Relaxed structures from a DFT study of Re at the Σ17 (530)[001] symmetric tilt grain boundary in bcc Mo

They can include metastable forms and reference structures, such as a clean host or a free molecule. Learned potentials proposed many of the starting structures, and made any amorphous part.

A periodic cell (Mo143Re), relaxed in r2SCAN with the first 24 atoms held:
144
Lattice="9.4523 0 0 4.7262 9.186 0 0 0 26.3686" pbc="T T T"
Mo 3.284 4.9 0.523
Mo 6.435 4.9 0.523
Mo 9.585 4.9 0.523
Mo 4.811 7.105 0.649
Mo 7.962 7.105 0.649
Mo 11.112 7.105 0.649
Mo 2.116 0.154 1.606
Mo 5.267 0.154 1.606
Mo 8.418 0.154 1.606
Mo 3.649 2.293 1.946
Mo 6.8 2.293 1.946
Mo 9.951 2.293 1.946
Mo 6.012 6.886 24.422
Mo 9.163 6.886 24.422
Mo 12.314 6.886 24.422
Mo 4.479 4.747 24.763
Mo 7.63 4.747 24.763
Mo 10.781 4.747 24.763
Mo 2.448 2.512 25.72
Mo 5.598 2.512 25.72
Mo 8.749 2.512 25.72
Mo 0.921 0.307 25.845
Mo 4.072 0.307 25.845
Mo 7.223 0.307 25.845
Mo 5.049 4.442 2.582
Mo 8.2 4.442 2.582
Mo 11.351 4.442 2.582
Mo 3.484 6.637 3.041
Mo 6.634 6.637 3.041
Mo 9.785 6.637 3.042
Mo 5.147 8.755 3.646
Mo 8.298 8.754 3.645
Mo 11.449 8.754 3.645
Mo 1.994 1.769 4.178
Mo 5.144 1.769 4.178
Mo 8.295 1.769 4.178
Mo 3.544 3.913 4.701
Mo 6.694 3.913 4.701
Mo 9.846 3.913 4.701
Mo 5.116 6.073 5.237
Mo 8.267 6.073 5.237
Mo 11.418 6.073 5.237
Mo 6.702 8.226 5.791
Mo 9.854 8.226 5.793
Mo 13.004 8.225 5.791
Mo 3.554 1.204 6.316
Mo 6.706 1.205 6.315
Mo 9.856 1.205 6.318
Mo 1.97 3.365 6.874
Mo 5.119 3.364 6.875
Mo 8.271 3.366 6.873
Mo 3.547 5.526 7.398
Mo 6.698 5.527 7.397
Mo 9.849 5.527 7.398
Mo 5.135 7.679 7.948
Mo 8.285 7.679 7.949
Mo 11.438 7.68 7.949
Mo 1.981 0.658 8.486
Mo 5.134 0.656 8.489
Mo 8.287 0.658 8.482
Mo 3.527 2.792 9.02
Mo 6.675 2.796 9.016
Mo 9.828 2.8 9.016
Mo 5.095 4.996 9.545
Mo 8.246 5.002 9.542
Mo 11.398 5.001 9.545
Mo 6.766 7.117 10.145
Mo 9.918 7.116 10.142
Mo 13.069 7.116 10.144
Mo 0.485 0.122 10.598
Mo 3.64 0.114 10.602
Mo 6.789 0.125 10.599
Mo 1.863 2.273 11.258
Mo 5.016 2.253 11.274
Mo 8.167 2.28 11.25
Mo 3.394 4.41 11.576
Mo 6.54 4.415 11.581
Mo 9.69 4.428 11.581
Mo 5.437 6.667 12.547
Mo 8.581 6.674 12.53
Mo 11.74 6.68 12.577
Re 10.148 8.821 12.645
Mo 6.991 8.867 12.66
Mo 13.274 8.865 12.655
Mo 4.579 4.283 13.711
Mo 7.727 4.284 13.713
Mo 10.883 4.29 13.712
Mo 3.01 2.112 13.897
Mo 6.168 2.081 13.872
Mo 9.322 2.096 13.876
Mo 12.053 9.046 14.776
Mo 5.756 9.05 14.777
Mo 8.907 9.056 14.767
Mo 4.23 6.903 15.129
Mo 7.383 6.905 15.128
Mo 10.529 6.903 15.127
Mo 2.817 4.76 15.77
Mo 5.967 4.756 15.767
Mo 9.117 4.756 15.768
Mo 4.383 2.56 16.234
Mo 7.532 2.555 16.228
Mo 10.683 2.56 16.234
Mo 2.722 0.434 16.826
Mo 5.871 0.432 16.823
Mo 9.024 0.434 16.826
Mo 5.878 7.425 17.356
Mo 9.028 7.426 17.354
Mo 12.18 7.426 17.355
Mo 4.333 5.277 17.884
Mo 7.483 5.276 17.883
Mo 10.634 5.277 17.883
Mo 2.759 3.112 18.421
Mo 5.91 3.111 18.42
Mo 9.06 3.112 18.421
Mo 1.175 0.957 18.974
Mo 4.325 0.956 18.974
Mo 7.476 0.957 18.974
Mo 4.325 7.978 19.499
Mo 7.476 7.977 19.498
Mo 10.626 7.977 19.497
Mo 5.909 5.817 20.053
Mo 9.059 5.818 20.052
Mo 12.21 5.818 20.052
Mo 4.332 3.65 20.58
Mo 7.483 3.651 20.579
Mo 10.633 3.651 20.579
Mo 2.748 1.495 21.133
Mo 5.899 1.495 21.133
Mo 9.05 1.495 21.134
Mo 5.901 8.519 21.669
Mo 9.052 8.519 21.67
Mo 12.202 8.519 21.67
Mo 4.356 6.372 22.193
Mo 7.506 6.372 22.193
Mo 10.657 6.372 22.193
Mo 2.786 4.171 22.722
Mo 5.936 4.172 22.722
Mo 9.087 4.172 22.722
Mo 1.12 2.049 23.33
Mo 4.271 2.049 23.33
Mo 7.422 2.05 23.329
Mo 7.414 9.039 23.786
Mo 10.565 9.039 23.786
Mo 13.716 9.039 23.786

A periodic cell (Mo143Re), relaxed in r2SCAN with the first 24 atoms held:
144
Lattice="9.4523 0 0 4.7262 9.186 0 0 0 26.3686" pbc="T T T"
Mo 3.284 4.9 0.523
Mo 6.435 4.9 0.523
Mo 9.585 4.9 0.523
Mo 4.811 7.105 0.649
Mo 7.962 7.105 0.649
Mo 11.112 7.105 0.649
Mo 2.116 0.154 1.606
Mo 5.267 0.154 1.606
Mo 8.418 0.154 1.606
Mo 3.649 2.293 1.946
Mo 6.8 2.293 1.946
Mo 9.951 2.293 1.946
Mo 6.012 6.886 24.422
Mo 9.163 6.886 24.422
Mo 12.314 6.886 24.422
Mo 4.479 4.747 24.763
Mo 7.63 4.747 24.763
Mo 10.781 4.747 24.763
Mo 2.448 2.512 25.72
Mo 5.598 2.512 25.72
Mo 8.749 2.512 25.72
Mo 0.921 0.307 25.845
Mo 4.072 0.307 25.845
Mo 7.223 0.307 25.845
Mo 5.046 4.443 2.582
Mo 8.197 4.443 2.582
Mo 11.348 4.443 2.582
Mo 3.481 6.638 3.042
Mo 6.632 6.638 3.041
Mo 9.783 6.637 3.041
Mo 5.144 8.755 3.646
Mo 8.295 8.755 3.646
Mo 11.446 8.755 3.646
Mo 1.988 1.77 4.178
Mo 5.139 1.769 4.178
Mo 8.29 1.77 4.177
Mo 3.538 3.913 4.7
Mo 6.689 3.913 4.699
Mo 9.84 3.914 4.701
Mo 5.109 6.075 5.237
Mo 8.26 6.075 5.236
Mo 11.411 6.074 5.236
Mo 6.696 8.229 5.791
Mo 9.847 8.226 5.792
Mo 12.997 8.228 5.792
Mo 3.547 1.204 6.317
Mo 6.698 1.204 6.318
Mo 9.848 1.206 6.319
Mo 1.961 3.366 6.876
Mo 5.111 3.364 6.872
Mo 8.262 3.365 6.874
Mo 3.54 5.528 7.393
Mo 6.686 5.529 7.391
Mo 9.839 5.528 7.397
Mo 5.125 7.681 7.948
Mo 8.277 7.679 7.949
Mo 11.427 7.676 7.951
Mo 1.972 0.657 8.488
Mo 5.123 0.653 8.488
Mo 8.272 0.658 8.491
Mo 3.518 2.798 9.016
Mo 6.668 2.799 9.015
Mo 9.819 2.8 9.014
Mo 5.083 5.002 9.541
Mo 8.232 5.006 9.537
Mo 11.386 5 9.548
Mo 6.76 7.119 10.145
Mo 13.06 7.116 10.147
Mo 9.91 7.103 10.157
Mo 0.472 0.127 10.596
Mo 3.625 0.116 10.6
Mo 6.769 0.116 10.599
Mo 1.857 2.279 11.252
Mo 5.01 2.28 11.25
Mo 8.165 2.291 11.252
Mo 3.386 4.42 11.582
Mo 6.543 4.424 11.576
Re 9.686 4.407 11.556
Mo 8.629 6.65 12.594
Mo 5.458 6.675 12.555
Mo 11.761 6.668 12.585
Mo 6.971 8.876 12.653
Mo 10.116 8.862 12.658
Mo 13.269 8.874 12.653
Mo 4.59 4.29 13.707
Mo 7.749 4.28 13.701
Mo 10.881 4.295 13.702
Mo 3.049 2.101 13.863
Mo 6.203 2.09 13.853
Mo 9.352 2.092 13.869
Mo 5.77 9.045 14.785
Mo 8.917 9.05 14.788
Mo 12.072 9.048 14.787
Mo 4.241 6.905 15.131
Mo 7.392 6.9 15.13
Mo 10.543 6.904 15.136
Mo 2.829 4.758 15.765
Mo 5.981 4.754 15.763
Mo 9.13 4.758 15.763
Mo 4.395 2.561 16.228
Mo 7.545 2.56 16.226
Mo 10.697 2.561 16.226
Mo 2.734 0.435 16.829
Mo 5.884 0.435 16.829
Mo 9.036 0.435 16.828
Mo 5.89 7.422 17.359
Mo 9.04 7.423 17.36
Mo 12.192 7.424 17.361
Mo 4.341 5.276 17.882
Mo 7.492 5.276 17.883
Mo 10.644 5.276 17.884
Mo 2.768 3.113 18.421
Mo 5.919 3.113 18.42
Mo 9.07 3.113 18.42
Mo 1.183 0.958 18.974
Mo 4.334 0.958 18.974
Mo 7.485 0.958 18.974
Mo 4.333 7.977 19.499
Mo 7.483 7.977 19.499
Mo 10.634 7.978 19.499
Mo 5.916 5.817 20.054
Mo 9.066 5.817 20.054
Mo 12.217 5.817 20.054
Mo 4.338 3.651 20.579
Mo 7.489 3.651 20.579
Mo 10.639 3.651 20.58
Mo 2.754 1.496 21.133
Mo 5.904 1.496 21.133
Mo 9.055 1.496 21.132
Mo 5.905 8.519 21.67
Mo 9.056 8.519 21.67
Mo 12.207 8.519 21.67
Mo 4.36 6.372 22.193
Mo 7.511 6.372 22.194
Mo 10.661 6.372 22.193
Mo 2.789 4.171 22.723
Mo 5.94 4.171 22.723
Mo 9.091 4.171 22.723
Mo 1.123 2.049 23.33
Mo 4.274 2.049 23.329
Mo 7.425 2.049 23.33
Mo 7.416 9.039 23.786
Mo 10.567 9.039 23.786
Mo 13.718 9.039 23.786

A periodic cell (Mo143Re), relaxed in r2SCAN with the first 24 atoms held:
144
Lattice="9.4523 0 0 4.7262 9.186 0 0 0 26.3686" pbc="T T T"
Mo 3.284 4.9 0.523
Mo 6.435 4.9 0.523
Mo 9.585 4.9 0.523
Mo 4.811 7.105 0.649
Mo 7.962 7.105 0.649
Mo 11.112 7.105 0.649
Mo 2.116 0.154 1.606
Mo 5.267 0.154 1.606
Mo 8.418 0.154 1.606
Mo 3.649 2.293 1.946
Mo 6.8 2.293 1.946
Mo 9.951 2.293 1.946
Mo 6.012 6.886 24.422
Mo 9.163 6.886 24.422
Mo 12.314 6.886 24.422
Mo 4.479 4.747 24.763
Mo 7.63 4.747 24.763
Mo 10.781 4.747 24.763
Mo 2.448 2.512 25.72
Mo 5.598 2.512 25.72
Mo 8.749 2.512 25.72
Mo 0.921 0.307 25.845
Mo 4.072 0.307 25.845
Mo 7.223 0.307 25.845
Mo 5.048 4.441 2.582
Mo 8.199 4.441 2.582
Mo 11.349 4.441 2.582
Mo 3.482 6.635 3.042
Mo 6.633 6.635 3.041
Mo 9.784 6.635 3.041
Mo 5.146 8.752 3.645
Mo 8.297 8.751 3.644
Mo 11.447 8.751 3.644
Mo 1.991 1.766 4.176
Mo 5.142 1.766 4.178
Mo 8.292 1.766 4.176
Mo 3.541 3.911 4.701
Mo 6.692 3.91 4.7
Mo 9.842 3.909 4.7
Mo 5.113 6.07 5.238
Mo 8.264 6.069 5.236
Mo 11.415 6.069 5.236
Mo 6.699 8.222 5.791
Mo 9.85 8.22 5.79
Mo 13 8.223 5.792
Mo 3.553 1.202 6.312
Mo 6.699 1.201 6.313
Mo 9.853 1.2 6.315
Mo 1.964 3.358 6.874
Mo 5.115 3.36 6.874
Mo 8.265 3.357 6.874
Mo 3.542 5.521 7.399
Mo 6.693 5.52 7.398
Mo 9.844 5.516 7.398
Mo 5.129 7.674 7.946
Mo 8.28 7.672 7.946
Mo 11.431 7.671 7.948
Mo 1.981 0.652 8.477
Mo 5.129 0.651 8.486
Mo 8.276 0.651 8.485
Mo 3.515 2.792 9.021
Mo 6.669 2.792 9.019
Mo 9.819 2.78 9.023
Mo 5.089 4.997 9.542
Mo 8.243 4.988 9.543
Mo 11.389 4.987 9.546
Mo 6.757 7.115 10.138
Mo 9.909 7.11 10.143
Mo 13.062 7.115 10.142
Re 0.479 0.103 10.562
Mo 3.625 0.116 10.587
Mo 6.78 0.115 10.592
Mo 1.834 2.252 11.266
Mo 4.999 2.276 11.259
Mo 8.16 2.261 11.262
Mo 3.385 4.428 11.582
Mo 6.536 4.426 11.58
Mo 9.686 4.413 11.583
Mo 5.43 6.673 12.537
Mo 8.584 6.674 12.547
Mo 11.738 6.681 12.546
Mo 6.971 8.861 12.642
Mo 13.305 8.886 12.647
Mo 10.13 8.867 12.653
Mo 4.579 4.291 13.71
Mo 7.729 4.291 13.711
Mo 10.886 4.289 13.712
Mo 3.02 2.103 13.878
Mo 6.172 2.102 13.874
Mo 9.306 2.118 13.928
Mo 5.759 9.062 14.773
Mo 8.91 9.056 14.778
Mo 12.064 9.059 14.777
Mo 4.231 6.913 15.125
Mo 7.382 6.912 15.127
Mo 10.534 6.91 15.127
Mo 2.819 4.766 15.768
Mo 5.969 4.766 15.768
Mo 9.12 4.771 15.77
Mo 4.386 2.566 16.233
Mo 7.535 2.567 16.238
Mo 10.688 2.569 16.24
Mo 2.727 0.441 16.826
Mo 5.88 0.44 16.823
Mo 9.03 0.441 16.828
Mo 5.881 7.432 17.354
Mo 9.032 7.433 17.358
Mo 12.183 7.432 17.357
Mo 4.335 5.284 17.884
Mo 7.485 5.284 17.884
Mo 10.636 5.284 17.885
Mo 2.762 3.118 18.422
Mo 5.912 3.118 18.421
Mo 9.063 3.119 18.423
Mo 1.177 0.962 18.976
Mo 4.327 0.963 18.976
Mo 7.478 0.962 18.976
Mo 4.327 7.983 19.499
Mo 7.478 7.983 19.499
Mo 10.629 7.984 19.498
Mo 5.91 5.824 20.053
Mo 9.061 5.824 20.054
Mo 12.212 5.824 20.054
Mo 4.334 3.656 20.58
Mo 7.484 3.656 20.581
Mo 10.635 3.656 20.581
Mo 2.75 1.499 21.134
Mo 5.901 1.499 21.134
Mo 9.052 1.5 21.134
Mo 5.902 8.523 21.671
Mo 9.052 8.523 21.671
Mo 12.203 8.523 21.67
Mo 4.357 6.375 22.194
Mo 7.508 6.376 22.194
Mo 10.659 6.376 22.194
Mo 2.786 4.174 22.722
Mo 5.937 4.174 22.722
Mo 9.088 4.174 22.722
Mo 1.12 2.052 23.331
Mo 4.271 2.052 23.33
Mo 7.422 2.052 23.33
Mo 7.414 9.041 23.786
Mo 10.565 9.041 23.787
Mo 13.716 9.041 23.786

A periodic cell (Mo143Re), relaxed in r2SCAN with the first 24 atoms held:
144
Lattice="9.4523 0 0 4.7262 9.186 0 0 0 26.3686" pbc="T T T"
Mo 3.284 4.9 0.523
Mo 6.435 4.9 0.523
Mo 9.585 4.9 0.523
Mo 4.811 7.105 0.649
Mo 7.962 7.105 0.649
Mo 11.112 7.105 0.649
Mo 2.116 0.154 1.606
Mo 5.267 0.154 1.606
Mo 8.418 0.154 1.606
Mo 3.649 2.293 1.946
Mo 6.8 2.293 1.946
Mo 9.951 2.293 1.946
Mo 6.012 6.886 24.422
Mo 9.163 6.886 24.422
Mo 12.314 6.886 24.422
Mo 4.479 4.747 24.763
Mo 7.63 4.747 24.763
Mo 10.781 4.747 24.763
Mo 2.448 2.512 25.72
Mo 5.598 2.512 25.72
Mo 8.749 2.512 25.72
Mo 0.921 0.307 25.845
Mo 4.072 0.307 25.845
Mo 7.223 0.307 25.845
Mo 5.047 4.447 2.582
Mo 8.197 4.446 2.581
Mo 11.348 4.446 2.582
Mo 3.481 6.641 3.043
Mo 6.631 6.641 3.044
Mo 9.782 6.641 3.043
Mo 5.145 8.76 3.647
Mo 8.296 8.761 3.648
Mo 11.446 8.76 3.647
Mo 1.991 1.775 4.178
Mo 5.142 1.775 4.175
Mo 8.292 1.775 4.176
Mo 3.539 3.92 4.7
Mo 6.689 3.919 4.702
Mo 9.84 3.92 4.701
Mo 5.112 6.083 5.237
Mo 8.262 6.082 5.236
Mo 11.413 6.081 5.237
Mo 6.697 8.237 5.795
Mo 9.848 8.235 5.793
Mo 12.999 8.235 5.793
Mo 3.548 1.216 6.321
Mo 6.699 1.213 6.317
Mo 9.849 1.215 6.319
Mo 1.963 3.374 6.875
Mo 5.116 3.376 6.868
Mo 8.263 3.376 6.87
Mo 3.541 5.535 7.397
Mo 6.691 5.54 7.397
Mo 9.842 5.537 7.396
Mo 5.127 7.694 7.954
Mo 8.278 7.693 7.952
Mo 11.428 7.689 7.952
Mo 1.972 0.67 8.493
Mo 5.125 0.669 8.487
Mo 8.276 0.669 8.488
Mo 3.515 2.808 9.026
Mo 6.669 2.812 9.014
Mo 9.824 2.811 9.016
Mo 5.092 5.013 9.543
Mo 8.243 5.015 9.541
Mo 11.394 5.012 9.545
Mo 6.758 7.137 10.148
Mo 9.91 7.127 10.144
Mo 13.057 7.126 10.143
Mo 0.469 0.148 10.611
Mo 3.62 0.14 10.603
Mo 6.77 0.142 10.602
Re 1.88 2.292 11.23
Mo 5.01 2.292 11.247
Mo 8.177 2.291 11.241
Mo 3.401 4.436 11.584
Mo 6.55 4.436 11.581
Mo 9.697 4.429 11.573
Mo 5.433 6.68 12.538
Mo 8.579 6.683 12.539
Mo 11.733 6.669 12.538
Mo 6.95 8.908 12.653
Mo 10.113 8.872 12.655
Mo 13.255 8.865 12.655
Mo 4.604 4.285 13.706
Mo 7.753 4.283 13.703
Mo 10.902 4.272 13.699
Mo 3.06 2.086 13.824
Mo 6.221 2.083 13.841
Mo 9.38 2.074 13.823
Mo 5.761 9.024 14.791
Mo 8.909 9.034 14.784
Mo 12.062 9.03 14.79
Mo 4.232 6.887 15.129
Mo 7.383 6.889 15.121
Mo 10.535 6.885 15.125
Mo 2.829 4.737 15.762
Mo 5.983 4.739 15.768
Mo 9.133 4.735 15.762
Mo 4.397 2.546 16.223
Mo 7.547 2.544 16.221
Mo 10.696 2.542 16.22
Mo 2.73 0.422 16.826
Mo 5.879 0.422 16.826
Mo 9.03 0.421 16.829
Mo 5.886 7.407 17.359
Mo 9.037 7.408 17.355
Mo 12.187 7.407 17.357
Mo 4.34 5.263 17.881
Mo 7.492 5.262 17.881
Mo 10.642 5.262 17.88
Mo 2.767 3.1 18.418
Mo 5.917 3.1 18.42
Mo 9.068 3.1 18.419
Mo 1.182 0.946 18.972
Mo 4.332 0.946 18.972
Mo 7.483 0.946 18.972
Mo 4.331 7.967 19.497
Mo 7.482 7.967 19.497
Mo 10.632 7.967 19.496
Mo 5.914 5.807 20.053
Mo 9.065 5.808 20.052
Mo 12.216 5.807 20.052
Mo 4.336 3.642 20.578
Mo 7.488 3.642 20.578
Mo 10.638 3.642 20.578
Mo 2.753 1.488 21.131
Mo 5.904 1.488 21.131
Mo 9.054 1.488 21.131
Mo 5.905 8.512 21.669
Mo 9.056 8.512 21.669
Mo 12.206 8.512 21.669
Mo 4.359 6.366 22.192
Mo 7.51 6.367 22.192
Mo 10.66 6.366 22.192
Mo 2.788 4.166 22.723
Mo 5.939 4.166 22.723
Mo 9.09 4.167 22.723
Mo 1.123 2.046 23.329
Mo 4.274 2.046 23.329
Mo 7.425 2.046 23.329
Mo 7.416 9.036 23.786
Mo 10.567 9.036 23.785
Mo 13.718 9.036 23.785

A periodic cell (Mo143Re), relaxed in r2SCAN with the first 24 atoms held:
144
Lattice="9.4523 0 0 4.7262 9.186 0 0 0 26.3686" pbc="T T T"
Mo 3.284 4.9 0.523
Mo 6.435 4.9 0.523
Mo 9.585 4.9 0.523
Mo 4.811 7.105 0.649
Mo 7.962 7.105 0.649
Mo 11.112 7.105 0.649
Mo 2.116 0.154 1.606
Mo 5.267 0.154 1.606
Mo 8.418 0.154 1.606
Mo 3.649 2.293 1.946
Mo 6.8 2.293 1.946
Mo 9.951 2.293 1.946
Mo 6.012 6.886 24.422
Mo 9.163 6.886 24.422
Mo 12.314 6.886 24.422
Mo 4.479 4.747 24.763
Mo 7.63 4.747 24.763
Mo 10.781 4.747 24.763
Mo 2.448 2.512 25.72
Mo 5.598 2.512 25.72
Mo 8.749 2.512 25.72
Mo 0.921 0.307 25.845
Mo 4.072 0.307 25.845
Mo 7.223 0.307 25.845
Mo 5.048 4.444 2.582
Mo 8.199 4.446 2.583
Mo 11.349 4.446 2.583
Mo 3.482 6.639 3.041
Mo 6.632 6.639 3.04
Mo 9.783 6.639 3.042
Mo 5.147 8.758 3.647
Mo 8.297 8.758 3.645
Mo 11.449 8.758 3.645
Mo 1.992 1.774 4.176
Mo 5.143 1.773 4.177
Mo 8.294 1.774 4.176
Mo 3.542 3.917 4.701
Mo 6.693 3.917 4.701
Mo 9.844 3.92 4.704
Mo 5.115 6.078 5.236
Mo 8.266 6.08 5.24
Mo 11.417 6.08 5.238
Mo 6.699 8.234 5.788
Mo 9.852 8.232 5.793
Mo 13.004 8.233 5.788
Mo 3.551 1.207 6.317
Mo 6.702 1.208 6.316
Mo 9.853 1.212 6.316
Mo 1.966 3.372 6.875
Mo 5.117 3.368 6.875
Mo 8.267 3.373 6.875
Mo 3.543 5.535 7.395
Mo 6.694 5.535 7.396
Mo 9.845 5.538 7.4
Mo 5.132 7.689 7.949
Mo 8.285 7.686 7.958
Mo 11.431 7.688 7.951
Mo 1.977 0.665 8.487
Mo 5.128 0.66 8.49
Mo 8.278 0.666 8.485
Mo 3.527 2.803 9.014
Mo 6.672 2.805 9.013
Mo 9.825 2.813 9.014
Mo 5.093 5.011 9.541
Mo 8.245 5.014 9.543
Mo 11.394 5.015 9.544
Mo 6.765 7.13 10.142
Re 9.904 7.125 10.135
Mo 13.053 7.13 10.138
Mo 0.468 0.141 10.599
Mo 3.62 0.135 10.599
Mo 6.772 0.136 10.596
Mo 1.86 2.295 11.249
Mo 5.013 2.284 11.248
Mo 8.167 2.297 11.246
Mo 3.396 4.435 11.578
Mo 6.545 4.435 11.579
Mo 9.699 4.451 11.577
Mo 5.416 6.676 12.527
Mo 8.566 6.68 12.519
Mo 11.712 6.674 12.519
Mo 10.11 8.853 12.645
Mo 6.959 8.876 12.654
Mo 13.257 8.873 12.651
Mo 4.595 4.281 13.708
Mo 7.748 4.288 13.705
Mo 10.896 4.284 13.708
Mo 3.054 2.091 13.848
Mo 6.207 2.083 13.844
Mo 9.359 2.088 13.838
Mo 5.755 9.033 14.785
Mo 8.908 9.035 14.779
Mo 12.056 9.03 14.782
Mo 4.228 6.89 15.124
Mo 7.378 6.892 15.125
Mo 10.53 6.89 15.124
Mo 2.825 4.742 15.769
Mo 5.975 4.743 15.767
Mo 9.126 4.742 15.767
Mo 4.39 2.547 16.225
Mo 7.541 2.547 16.221
Mo 10.691 2.547 16.224
Mo 2.726 0.425 16.825
Mo 5.875 0.425 16.825
Mo 9.026 0.425 16.826
Mo 5.882 7.412 17.357
Mo 9.032 7.413 17.356
Mo 12.183 7.412 17.356
Mo 4.337 5.266 17.882
Mo 7.487 5.266 17.882
Mo 10.638 5.266 17.882
Mo 2.763 3.103 18.42
Mo 5.914 3.103 18.419
Mo 9.064 3.102 18.42
Mo 1.178 0.949 18.971
Mo 4.329 0.949 18.971
Mo 7.48 0.949 18.971
Mo 4.328 7.97 19.497
Mo 7.479 7.97 19.496
Mo 10.629 7.97 19.496
Mo 5.911 5.811 20.052
Mo 9.062 5.811 20.052
Mo 12.213 5.811 20.053
Mo 4.334 3.644 20.578
Mo 7.485 3.645 20.578
Mo 10.635 3.644 20.578
Mo 2.75 1.49 21.131
Mo 5.901 1.49 21.131
Mo 9.052 1.49 21.132
Mo 5.903 8.514 21.669
Mo 9.054 8.514 21.669
Mo 12.204 8.515 21.669
Mo 4.357 6.368 22.192
Mo 7.508 6.368 22.192
Mo 10.659 6.368 22.192
Mo 2.787 4.168 22.722
Mo 5.938 4.168 22.722
Mo 9.089 4.168 22.722
Mo 1.122 2.047 23.329
Mo 4.273 2.047 23.329
Mo 7.423 2.047 23.329
Mo 7.415 9.037 23.786
Mo 10.566 9.037 23.785
Mo 13.717 9.037 23.786

A periodic cell (Mo143Re), relaxed in r2SCAN with the first 24 atoms held:
144
Lattice="9.4523 0 0 4.7262 9.186 0 0 0 26.3686" pbc="T T T"
Mo 3.284 4.9 0.523
Mo 6.435 4.9 0.523
Mo 9.585 4.9 0.523
Mo 4.811 7.105 0.649
Mo 7.962 7.105 0.649
Mo 11.112 7.105 0.649
Mo 2.116 0.154 1.606
Mo 5.267 0.154 1.606
Mo 8.418 0.154 1.606
Mo 3.649 2.293 1.946
Mo 6.8 2.293 1.946
Mo 9.951 2.293 1.946
Mo 6.012 6.886 24.422
Mo 9.163 6.886 24.422
Mo 12.314 6.886 24.422
Mo 4.479 4.747 24.763
Mo 7.63 4.747 24.763
Mo 10.781 4.747 24.763
Mo 2.448 2.512 25.72
Mo 5.598 2.512 25.72
Mo 8.749 2.512 25.72
Mo 0.921 0.307 25.845
Mo 4.072 0.307 25.845
Mo 7.223 0.307 25.845
Mo 5.047 4.443 2.581
Mo 8.198 4.443 2.581
Mo 11.349 4.444 2.582
Mo 3.482 6.638 3.041
Mo 6.632 6.638 3.042
Mo 9.783 6.638 3.041
Mo 5.146 8.757 3.645
Mo 8.296 8.757 3.646
Mo 11.447 8.755 3.645
Mo 1.99 1.772 4.18
Mo 5.141 1.77 4.178
Mo 8.291 1.77 4.178
Mo 3.54 3.916 4.701
Mo 6.69 3.913 4.699
Mo 9.841 3.915 4.7
Mo 5.112 6.077 5.233
Mo 8.259 6.077 5.233
Mo 11.413 6.076 5.236
Mo 6.697 8.23 5.792
Mo 9.848 8.227 5.792
Mo 12.999 8.226 5.793
Mo 3.549 1.207 6.318
Mo 6.7 1.202 6.318
Mo 9.85 1.207 6.318
Mo 1.963 3.372 6.877
Mo 5.115 3.366 6.873
Mo 8.265 3.367 6.871
Mo 3.541 5.529 7.396
Mo 6.69 5.53 7.395
Mo 9.841 5.53 7.392
Mo 5.127 7.683 7.951
Mo 8.28 7.683 7.951
Mo 11.43 7.676 7.953
Mo 1.974 0.662 8.486
Mo 5.127 0.655 8.489
Mo 8.274 0.654 8.488
Mo 3.521 2.806 9.011
Mo 6.672 2.801 9.013
Mo 9.825 2.806 9.009
Mo 5.088 5.005 9.541
Mo 8.242 5.006 9.536
Re 11.391 5.005 9.527
Mo 6.76 7.124 10.144
Mo 9.918 7.111 10.147
Mo 13.055 7.113 10.148
Mo 0.473 0.137 10.6
Mo 3.62 0.137 10.6
Mo 6.773 0.124 10.601
Mo 1.865 2.289 11.237
Mo 5.012 2.287 11.249
Mo 8.164 2.287 11.246
Mo 3.389 4.428 11.571
Mo 6.546 4.427 11.577
Mo 9.702 4.426 11.564
Mo 5.444 6.67 12.547
Mo 8.601 6.673 12.549
Mo 11.759 6.673 12.599
Mo 6.966 8.876 12.655
Mo 10.116 8.871 12.655
Mo 13.27 8.87 12.656
Mo 4.589 4.296 13.706
Mo 7.741 4.29 13.708
Mo 10.887 4.287 13.702
Mo 3.056 2.094 13.847
Mo 9.357 2.092 13.846
Mo 6.206 2.094 13.851
Mo 5.765 9.043 14.787
Mo 8.914 9.044 14.786
Mo 12.066 9.048 14.788
Mo 4.235 6.902 15.133
Mo 7.386 6.9 15.131
Mo 10.537 6.901 15.13
Mo 2.824 4.754 15.762
Mo 5.975 4.752 15.764
Mo 9.126 4.752 15.765
Mo 4.391 2.558 16.224
Mo 7.543 2.557 16.226
Mo 10.693 2.556 16.224
Mo 2.73 0.433 16.828
Mo 5.88 0.433 16.828
Mo 9.031 0.433 16.828
Mo 5.886 7.42 17.359
Mo 9.036 7.421 17.359
Mo 12.188 7.421 17.359
Mo 4.339 5.273 17.882
Mo 7.49 5.274 17.884
Mo 10.641 5.274 17.882
Mo 2.765 3.111 18.419
Mo 5.916 3.111 18.419
Mo 9.067 3.11 18.42
Mo 1.181 0.956 18.974
Mo 4.331 0.956 18.973
Mo 7.482 0.956 18.974
Mo 4.33 7.976 19.499
Mo 7.481 7.976 19.499
Mo 10.631 7.976 19.499
Mo 5.913 5.816 20.053
Mo 9.064 5.816 20.053
Mo 12.215 5.816 20.053
Mo 4.335 3.65 20.579
Mo 7.486 3.65 20.579
Mo 10.637 3.65 20.579
Mo 2.752 1.495 21.132
Mo 5.902 1.495 21.132
Mo 9.053 1.495 21.132
Mo 5.904 8.518 21.67
Mo 9.055 8.518 21.67
Mo 12.206 8.518 21.67
Mo 4.359 6.371 22.193
Mo 7.509 6.372 22.193
Mo 10.66 6.371 22.193
Mo 2.788 4.171 22.722
Mo 5.939 4.171 22.723
Mo 9.09 4.171 22.723
Mo 1.123 2.049 23.329
Mo 4.273 2.049 23.329
Mo 7.424 2.049 23.329
Mo 7.415 9.039 23.786
Mo 10.566 9.039 23.786
Mo 13.717 9.039 23.786
